Relaxed structures from a DFT study of these cases:
- a 2-atom Cu cluster on Si0.5Ge0.5(100)-(2×1), with one H on each dimer atom
- a single Cu adatom on Si0.5Ge0.5(100)-(2×1), with one H on each dimer atom
- a 3-atom Cu cluster on Si0.5Ge0.5(100)-(2×1), with one H on each dimer atom
- a 4-atom Cu cluster on Si0.5Ge0.5(100)-(2×1), with one H on each dimer atom
- a 5-atom Cu cluster on Si0.5Ge0.5(100)-(2×1), with one H on each dimer atom
- a 6-atom Cu cluster on Si0.5Ge0.5(100)-(2×1), with one H on each dimer atom

They can include metastable forms and reference structures, such as a clean host or a free molecule. Learned potentials proposed many of the starting structures, and made any amorphous part.

A slab (Cu6Ge28H24Si28), relaxed in r2SCAN+rVV10 with the first 32 atoms held:
86
Lattice="11.0667 0 0 0 11.0667 0 0 0 29.1" pbc="T T F"
H 3.598 0.842 2.015
H 9.121 0.841 2.006
H 4.704 1.916 2.021
H 10.257 1.954 2.036
H 0.807 3.582 2.037
H 6.372 3.599 2.017
H 1.93 4.685 2.029
H 7.483 4.721 2.046
H 9.133 6.326 2.044
H 3.584 6.371 2
H 4.724 7.488 2.036
H 10.237 7.505 2.044
H 0.831 9.102 2.049
H 6.342 9.119 2.042
H 1.928 10.234 2.017
H 7.467 10.225 2.018
Ge 2.767 0 2.959
Ge 8.3 0 2.959
Si 0 2.767 2.959
Ge 5.533 2.767 2.959
Ge 2.767 5.533 2.959
Si 8.3 5.533 2.959
Si 0 8.3 2.959
Si 5.533 8.3 2.959
Si 1.383 1.383 4.343
Ge 6.917 1.383 4.343
Si 4.15 4.15 4.343
Ge 9.683 4.15 4.343
Si 1.383 6.917 4.343
Si 6.917 6.917 4.343
Ge 4.15 9.683 4.343
Ge 9.683 9.683 4.343
Si 2.722 2.804 5.677
Si 0.045 5.517 5.713
Ge 5.54 5.539 5.72
Ge 2.752 8.288 5.749
Si 8.268 8.293 5.685
Si 5.544 11.051 5.711
Ge 0.001 0.033 5.755
Ge 8.329 2.738 5.78
Ge 4.104 1.372 6.997
Ge 9.671 6.91 7.015
Si 1.36 4.119 7.139
Si 6.935 4.161 7.056
Si 1.375 9.687 7.072
Ge 6.925 9.679 7.13
Si 9.698 1.375 7.201
Ge 4.172 6.926 7.228
Ge 5.495 2.807 8.355
Si 8.292 5.521 8.359
Ge 10.993 8.382 8.429
Si 2.744 11.045 8.362
Si 0.006 2.723 8.55
Ge 2.732 5.508 8.594
Si 5.583 8.338 8.618
Ge 8.323 11.04 8.64
Si 1.429 1.287 9.821
Ge 9.627 4.176 9.843
Si 7.027 6.776 9.904
Ge 1.293 6.981 9.895
Si 4.062 9.798 9.882
Ge 6.776 1.5 9.963
Ge 4.206 4.115 9.954
Si 9.67 9.615 10.125
Cu 6.089 8.77 10.886
Si 4.884 0.536 11.14
Ge 3.165 2.266 11.142
Si 10.681 5.86 11.144
Si 0.588 10.541 11.08
Ge 7.767 3.337 11.208
Si 6.047 5.07 11.162
Ge 8.953 7.535 11.153
Ge 2.305 8.814 11.156
Cu 7.684 10.696 11.175
Cu 9.705 10.572 12.376
H 0.013 5.421 12.513
H 5.69 5.505 12.543
H 2.699 2.635 12.559
H 8.187 2.951 12.636
H 2.708 8.489 12.602
H 0.269 10.965 12.587
Cu 7.725 8.881 12.74
H 4.849 0.423 12.783
Cu 5.861 10.264 12.76
H 8.711 7.644 12.852
Cu 7.873 10.96 13.822

A slab (Cu6Ge28H24Si28), relaxed in r2SCAN+rVV10 with the first 32 atoms held:
86
Lattice="11.0667 0 0 0 11.0667 0 0 0 29.1" pbc="T T F"
H 3.598 0.842 2.015
H 9.121 0.841 2.006
H 4.704 1.916 2.021
H 10.257 1.954 2.036
H 0.807 3.582 2.037
H 6.372 3.599 2.017
H 1.93 4.685 2.029
H 7.483 4.721 2.046
H 9.133 6.326 2.044
H 3.584 6.371 2
H 4.724 7.488 2.036
H 10.237 7.505 2.044
H 0.831 9.102 2.049
H 6.342 9.119 2.042
H 1.928 10.234 2.017
H 7.467 10.225 2.018
Ge 2.767 0 2.959
Ge 8.3 0 2.959
Si 0 2.767 2.959
Ge 5.533 2.767 2.959
Ge 2.767 5.533 2.959
Si 8.3 5.533 2.959
Si 0 8.3 2.959
Si 5.533 8.3 2.959
Si 1.383 1.383 4.343
Ge 6.917 1.383 4.343
Si 4.15 4.15 4.343
Ge 9.683 4.15 4.343
Si 1.383 6.917 4.343
Si 6.917 6.917 4.343
Ge 4.15 9.683 4.343
Ge 9.683 9.683 4.343
Si 2.722 2.809 5.671
Si 0.043 5.511 5.71
Ge 5.539 5.527 5.718
Ge 2.759 8.276 5.741
Si 8.264 8.298 5.684
Si 5.551 11.042 5.714
Ge 11.06 0.048 5.758
Ge 8.332 2.749 5.795
Ge 4.114 1.383 6.976
Ge 9.65 6.893 7.003
Si 1.395 9.703 7.045
Si 1.361 4.121 7.138
Si 6.936 4.174 7.079
Si 9.719 1.406 7.234
Ge 4.169 6.906 7.213
Ge 6.921 9.66 7.16
Si 2.726 0.03 8.345
Ge 0.005 8.312 8.347
Ge 5.546 2.753 8.354
Si 8.244 5.575 8.409
Si 0.035 2.764 8.603
Ge 2.729 5.482 8.605
Si 5.522 8.323 8.616
Ge 8.348 11.06 8.63
Si 4.053 9.81 9.745
Si 1.458 1.285 9.866
Ge 6.804 1.397 9.933
Ge 4.191 4.016 9.923
Ge 9.621 4.248 9.863
Si 6.92 6.896 9.945
Ge 1.324 7.005 9.918
Si 9.841 9.641 9.882
Si 6.042 4.99 11.068
Si 10.579 6.033 11.134
Ge 8.881 7.799 11.06
Si 0.567 10.55 11.107
Ge 3.299 2.115 11.182
Ge 7.793 3.27 11.163
Si 5.073 0.4 11.254
Ge 2.306 8.787 11.277
Cu 4.693 9.166 11.821
Cu 5.33 6.902 12.273
Cu 6.978 8.618 12.373
H 0.143 10.986 12.471
H 2.842 2.544 12.587
H 8.157 2.973 12.628
H 5.613 5.298 12.574
H 10.883 5.682 12.552
H 8.563 8.293 12.624
Cu 3.216 7.982 13.295
Cu 5.83 10.671 13.273
Cu 5.292 8.564 14.177
H 3.951 7.791 14.735
H 6.065 9.911 14.711

A slab (Cu6Ge28H24Si28), relaxed in PBEsol with the first 32 atoms held:
86
Lattice="11.0667 0 0 0 11.0667 0 0 0 29.1" pbc="T T F"
H 3.598 0.842 2.015
H 9.121 0.841 2.006
H 4.704 1.916 2.021
H 10.257 1.954 2.036
H 0.807 3.582 2.037
H 6.372 3.599 2.017
H 1.93 4.685 2.029
H 7.483 4.721 2.046
H 9.133 6.326 2.044
H 3.584 6.371 2
H 4.724 7.488 2.036
H 10.237 7.505 2.044
H 0.831 9.102 2.049
H 6.342 9.119 2.042
H 1.928 10.234 2.017
H 7.467 10.225 2.018
Ge 2.767 0 2.959
Ge 8.3 0 2.959
Si 0 2.767 2.959
Ge 5.533 2.767 2.959
Ge 2.767 5.533 2.959
Si 8.3 5.533 2.959
Si 0 8.3 2.959
Si 5.533 8.3 2.959
Si 1.383 1.383 4.343
Ge 6.917 1.383 4.343
Si 4.15 4.15 4.343
Ge 9.683 4.15 4.343
Si 1.383 6.917 4.343
Si 6.917 6.917 4.343
Ge 4.15 9.683 4.343
Ge 9.683 9.683 4.343
Si 5.526 0.001 5.711
Si 2.712 2.808 5.674
Si 0.038 5.514 5.699
Ge 5.556 5.509 5.717
Ge 2.743 8.284 5.748
Si 8.264 8.298 5.677
Ge 0.021 0.039 5.757
Ge 8.348 2.737 5.801
Ge 4.092 1.39 7.016
Ge 9.656 6.897 7.002
Si 1.308 4.093 7.113
Si 6.947 4.152 7.091
Si 1.407 9.715 7.093
Ge 6.906 9.678 7.113
Si 9.79 1.424 7.219
Ge 4.173 6.906 7.185
Ge 5.528 2.777 8.419
Si 8.269 5.558 8.397
Ge 11.009 8.368 8.39
Si 2.765 11.062 8.43
Ge 2.676 5.479 8.54
Si 5.554 8.305 8.55
Ge 8.414 11.052 8.563
Si 0.061 2.756 8.659
Si 6.945 6.888 9.812
Si 4.163 9.736 9.787
Ge 9.602 4.229 9.925
Si 1.51 1.313 9.973
Ge 6.935 1.442 9.991
Ge 4.139 4.073 10.048
Ge 1.31 7.081 9.977
Si 9.764 9.596 10.053
Cu 9.16 0.636 10.89
Cu 1.926 4.912 10.859
Si 5.248 0.233 11.124
Ge 3.565 1.933 11.146
Ge 7.531 3.541 11.138
Si 5.872 5.282 11.13
Si 0.592 10.475 11.14
Si 10.512 6.14 11.167
Ge 8.704 7.776 11.176
Ge 2.43 8.875 11.174
Cu 0.157 1.559 11.961
Cu 10.988 4.026 12.03
Cu 9.168 2.463 12.42
Cu 1.987 3.112 12.394
H 5.57 5.721 12.535
H 5.577 10.842 12.516
H 8.258 8.137 12.612
H 2.843 8.462 12.607
H 0.453 10.979 12.624
H 10.602 5.627 12.662
H 3.232 2.172 12.808
H 7.841 3.302 12.804

A slab (Cu6Ge28H24Si28), relaxed in rev-vdW-DF2 with the first 32 atoms held:
86
Lattice="11.0667 0 0 0 11.0667 0 0 0 29.1" pbc="T T F"
H 3.598 0.842 2.015
H 9.121 0.841 2.006
H 4.704 1.916 2.021
H 10.257 1.954 2.036
H 0.807 3.582 2.037
H 6.372 3.599 2.017
H 1.93 4.685 2.029
H 7.483 4.721 2.046
H 9.133 6.326 2.044
H 3.584 6.371 2
H 4.724 7.488 2.036
H 10.237 7.505 2.044
H 0.831 9.102 2.049
H 6.342 9.119 2.042
H 1.928 10.234 2.017
H 7.467 10.225 2.018
Ge 2.767 0 2.959
Ge 8.3 0 2.959
Si 0 2.767 2.959
Ge 5.533 2.767 2.959
Ge 2.767 5.533 2.959
Si 8.3 5.533 2.959
Si 0 8.3 2.959
Si 5.533 8.3 2.959
Si 1.383 1.383 4.343
Ge 6.917 1.383 4.343
Si 4.15 4.15 4.343
Ge 9.683 4.15 4.343
Si 1.383 6.917 4.343
Si 6.917 6.917 4.343
Ge 4.15 9.683 4.343
Ge 9.683 9.683 4.343
Si 5.529 -0.001 5.729
Si 2.711 2.806 5.692
Si 0.043 5.512 5.722
Ge 5.556 5.508 5.736
Si 8.264 8.293 5.692
Ge 0.022 0.045 5.785
Ge 8.349 2.739 5.83
Ge 2.738 8.284 5.77
Ge 9.66 6.9 7.041
Ge 4.096 1.391 7.051
Si 6.948 4.158 7.134
Si 1.405 9.716 7.138
Ge 6.916 9.683 7.143
Si 1.315 4.092 7.153
Ge 4.166 6.899 7.226
Si 9.784 1.422 7.271
Si 8.269 5.561 8.45
Ge 5.534 2.777 8.477
Ge 11.005 8.378 8.461
Si 2.773 11.055 8.478
Ge 2.671 5.466 8.617
Si 5.557 8.307 8.585
Ge 8.416 11.058 8.642
Si 0.065 2.753 8.713
Si 4.176 9.728 9.843
Si 6.941 6.901 9.866
Si 1.512 1.289 10.044
Ge 9.611 4.248 10.011
Ge 6.935 1.449 10.086
Ge 4.152 4.07 10.136
Ge 1.296 7.062 10.064
Si 9.777 9.628 10.15
Cu 9.122 0.629 11.093
Cu 1.978 4.929 11.055
Si 5.247 0.215 11.21
Si 5.876 5.312 11.22
Si 0.629 10.457 11.246
Ge 3.551 1.929 11.268
Ge 7.543 3.553 11.269
Si 10.48 6.166 11.28
Ge 8.672 7.819 11.266
Ge 2.468 8.84 11.264
Cu 0.171 1.566 12.136
Cu 11 4.043 12.223
Cu 2.023 3.144 12.646
H 5.555 5.784 12.609
H 5.584 10.791 12.588
Cu 9.16 2.46 12.664
H 8.194 8.178 12.7
H 2.914 8.428 12.695
H 0.488 10.922 12.732
H 10.592 5.705 12.778
H 3.271 2.139 12.952
H 7.804 3.324 12.954

A slab (Cu6Ge28H24Si28), relaxed in PBEsol with the first 32 atoms held:
86
Lattice="11.0667 0 0 0 11.0667 0 0 0 29.1" pbc="T T F"
H 3.598 0.842 2.015
H 9.121 0.841 2.006
H 4.704 1.916 2.021
H 10.257 1.954 2.036
H 0.807 3.582 2.037
H 6.372 3.599 2.017
H 1.93 4.685 2.029
H 7.483 4.721 2.046
H 9.133 6.326 2.044
H 3.584 6.371 2
H 4.724 7.488 2.036
H 10.237 7.505 2.044
H 0.831 9.102 2.049
H 6.342 9.119 2.042
H 1.928 10.234 2.017
H 7.467 10.225 2.018
Ge 2.767 0 2.959
Ge 8.3 0 2.959
Si 0 2.767 2.959
Ge 5.533 2.767 2.959
Ge 2.767 5.533 2.959
Si 8.3 5.533 2.959
Si 0 8.3 2.959
Si 5.533 8.3 2.959
Si 1.383 1.383 4.343
Ge 6.917 1.383 4.343
Si 4.15 4.15 4.343
Ge 9.683 4.15 4.343
Si 1.383 6.917 4.343
Si 6.917 6.917 4.343
Ge 4.15 9.683 4.343
Ge 9.683 9.683 4.343
Si 2.719 2.806 5.674
Si 0.047 5.516 5.711
Ge 5.541 5.538 5.721
Si 8.269 8.29 5.681
Si 5.543 11.052 5.709
Ge 0.004 0.033 5.759
Ge 8.329 2.737 5.784
Ge 2.75 8.287 5.752
Ge 4.099 1.371 6.996
Ge 9.671 6.909 7.014
Si 1.358 4.116 7.135
Si 6.936 4.163 7.061
Si 1.378 9.688 7.082
Ge 6.927 9.681 7.122
Si 9.699 1.372 7.203
Ge 4.171 6.923 7.232
Ge 5.488 2.811 8.358
Si 8.292 5.524 8.364
Ge 10.985 8.387 8.438
Si 2.75 11.042 8.373
Si 0.007 2.721 8.545
Ge 2.726 5.503 8.596
Si 5.586 8.34 8.609
Ge 8.32 11.04 8.642
Si 1.427 1.287 9.818
Ge 9.628 4.173 9.84
Si 7.019 6.778 9.9
Ge 1.29 6.982 9.9
Si 4.072 9.793 9.888
Ge 6.771 1.508 9.969
Ge 4.2 4.115 9.966
Si 9.659 9.608 10.131
Cu 6.114 8.79 10.856
Si 4.873 0.545 11.137
Ge 3.154 2.262 11.15
Si 10.684 5.85 11.149
Si 0.593 10.533 11.064
Ge 7.766 3.347 11.21
Si 6.048 5.073 11.16
Ge 8.954 7.517 11.151
Ge 2.31 8.816 11.156
Cu 7.704 10.714 11.163
Cu 9.733 10.537 12.369
H 0.013 5.407 12.53
H 2.686 2.626 12.579
H 8.186 2.955 12.65
H 5.697 5.516 12.553
H 2.704 8.502 12.619
H 0.272 10.957 12.597
Cu 7.744 8.887 12.712
Cu 5.873 10.272 12.734
H 4.848 0.421 12.796
H 8.698 7.633 12.872
Cu 7.891 10.977 13.785

A slab (Cu6Ge28H24Si28), relaxed in rev-vdW-DF2 with the first 32 atoms held:
86
Lattice="11.0667 0 0 0 11.0667 0 0 0 29.1" pbc="T T F"
H 3.598 0.842 2.015
H 9.121 0.841 2.006
H 4.704 1.916 2.021
H 10.257 1.954 2.036
H 0.807 3.582 2.037
H 6.372 3.599 2.017
H 1.93 4.685 2.029
H 7.483 4.721 2.046
H 9.133 6.326 2.044
H 3.584 6.371 2
H 4.724 7.488 2.036
H 10.237 7.505 2.044
H 0.831 9.102 2.049
H 6.342 9.119 2.042
H 1.928 10.234 2.017
H 7.467 10.225 2.018
Ge 2.767 0 2.959
Ge 8.3 0 2.959
Si 0 2.767 2.959
Ge 5.533 2.767 2.959
Ge 2.767 5.533 2.959
Si 8.3 5.533 2.959
Si 0 8.3 2.959
Si 5.533 8.3 2.959
Si 1.383 1.383 4.343
Ge 6.917 1.383 4.343
Si 4.15 4.15 4.343
Ge 9.683 4.15 4.343
Si 1.383 6.917 4.343
Si 6.917 6.917 4.343
Ge 4.15 9.683 4.343
Ge 9.683 9.683 4.343
Si 2.721 2.805 5.688
Si 0.051 5.517 5.729
Ge 5.546 5.534 5.743
Si 8.267 8.285 5.701
Si 5.545 11.05 5.735
Ge 0.009 0.033 5.779
Ge 8.328 2.738 5.81
Ge 2.746 8.289 5.775
Ge 4.1 1.374 7.037
Si 6.934 4.158 7.112
Ge 9.673 6.908 7.053
Si 1.371 9.685 7.126
Si 9.701 1.37 7.236
Si 1.358 4.113 7.161
Ge 6.934 9.679 7.171
Ge 4.183 6.934 7.272
Ge 5.489 2.806 8.438
Si 8.294 5.519 8.419
Si 2.741 11.045 8.422
Ge 10.962 8.406 8.508
Si 0.008 2.717 8.582
Ge 2.727 5.507 8.634
Si 5.593 8.348 8.689
Ge 8.331 11.044 8.717
Si 1.414 1.287 9.878
Ge 9.633 4.16 9.911
Si 7.035 6.78 9.973
Ge 1.291 6.984 9.963
Si 4.064 9.806 9.955
Ge 6.772 1.49 10.081
Ge 4.193 4.135 10.051
Si 9.652 9.628 10.26
Cu 6.076 8.759 11.01
Ge 3.121 2.282 11.243
Si 10.711 5.825 11.237
Si 0.582 10.551 11.172
Si 4.846 0.542 11.252
Ge 7.77 3.346 11.327
Si 6.046 5.096 11.262
Ge 8.972 7.51 11.261
Ge 2.314 8.813 11.254
Cu 7.67 10.688 11.343
Cu 9.703 10.67 12.544
H 0.058 5.367 12.606
H 5.688 5.561 12.645
H 2.619 2.651 12.668
H 2.733 8.492 12.716
H 0.303 11.016 12.683
H 8.212 2.971 12.77
H 4.768 0.395 12.891
Cu 7.713 8.84 12.904
Cu 5.829 10.246 12.926
H 8.691 7.573 12.975
Cu 7.866 10.906 14.071
